Relaxed crystal structures

V6C5 (P3112), relaxed in PBEsol:
{"group": "P3_112", "cell": {"a": 5.046, "c": 14.208}, "sites": [["V", "6c", 0.1345, 0.2461, 0.4101], ["V", "6c", 0.1106, 0.5817, 0.2513], ["V", "6c", 0.4697, 0.222, 0.2519], ["C", "3a", 0.1078, 0.8922, "1/3"], ["C", "3a", 0.4441, 0.5559, "1/3"], ["C", "3a", 0.7801, 0.2199, "1/3"], ["C", "3b", 0.4456, 0.5544, "5/6"], ["C", "3b", 0.7795, 0.2205, "5/6"]]}
